Relaxed point defects in TbFe2GeN (Cmcm)

Each is one defect in a periodic cell, named by the atoms that it adds and removes. Nearby atoms may have rearranged, and its site needn't be the most stable one. Unless it was free, the lattice is the bulk crystal's, which may come from another functional.

One N vacancy (Fe32Ge16N15Tb16), relaxed in r2SCAN:
79
Lattice="7.1434 0 -7.2181 -14.2868 0 0 0 10.9778 0" pbc="T T T"
Fe -7.143 1.736 -6.858
Fe -3.601 1.806 -6.866
Fe 0 1.816 -6.864
Fe 3.601 1.806 -6.866
Fe -5.377 7.304 -6.858
Fe 5.377 7.304 -6.858
Fe -1.792 7.295 -6.849
Fe 1.792 7.295 -6.849
Ge -8.905 2.554 -5.42
Ge -5.382 2.554 -5.42
Ge -1.798 2.575 -5.432
Ge 1.798 2.575 -5.432
Tb -7.143 5.088 -5.407
Tb -3.575 5.059 -5.409
Tb 0 5.064 -5.419
Tb 3.575 5.059 -5.409
Ge -7.143 8.128 -5.422
Ge -3.574 8.053 -5.41
Ge 0 8.062 -5.407
Ge 3.574 8.053 -5.41
Tb -8.979 10.534 -5.354
Tb -5.307 10.534 -5.354
Tb -1.784 10.556 -5.427
Tb 1.784 10.556 -5.427
Fe -7.143 1.778 -3.97
Fe -3.58 1.828 -3.976
Fe 0 1.828 -4.001
Fe 3.58 1.828 -3.976
Fe -8.913 7.307 -3.968
Fe -5.374 7.307 -3.968
Fe -1.784 7.301 -3.961
Fe 1.784 7.301 -3.961
N -3.572 0 -3.609
N 0 0.019 -3.635
N 3.572 0 -3.609
N -8.931 5.491 -3.613
N -5.356 5.491 -3.613
N -1.787 5.487 -3.606
N 1.787 5.487 -3.606
N -7.143 10.959 -3.585
Fe -8.927 3.678 -3.257
Fe -5.359 3.678 -3.257
Fe -1.769 3.671 -3.25
Fe 1.769 3.671 -3.25
Fe -10.723 9.151 -3.241
Fe -7.143 9.151 -3.217
Fe -3.563 9.151 -3.241
Fe 0 9.2 -3.248
Tb -1.836 0.444 -1.864
Tb 1.836 0.444 -1.864
Tb -8.928 0.423 -1.791
Tb -5.359 0.423 -1.791
Ge -10.718 2.925 -1.807
Ge -7.143 2.916 -1.811
Ge -3.569 2.925 -1.807
Ge 0 2.85 -1.796
Tb -10.719 5.92 -1.809
Tb -7.143 5.914 -1.799
Tb -3.568 5.92 -1.809
Tb 0 5.89 -1.811
Ge -8.941 8.403 -1.786
Ge -5.345 8.403 -1.786
Ge -1.761 8.425 -1.798
Ge 1.761 8.425 -1.798
Fe -12.52 3.675 -0.36
Fe -8.936 3.683 -0.369
Fe -5.351 3.683 -0.369
Fe -1.767 3.675 -0.36
Fe -10.744 9.173 -0.352
Fe -7.143 9.162 -0.354
Fe -3.542 9.173 -0.352
Fe 0 9.243 -0.36
N -10.688 0 0
N -7.143 0.001 -0.001
N -3.599 0 0
N -12.518 5.489 -0.001
N -8.928 5.489 0
N -5.359 5.489 0
N -1.768 5.489 -0.001
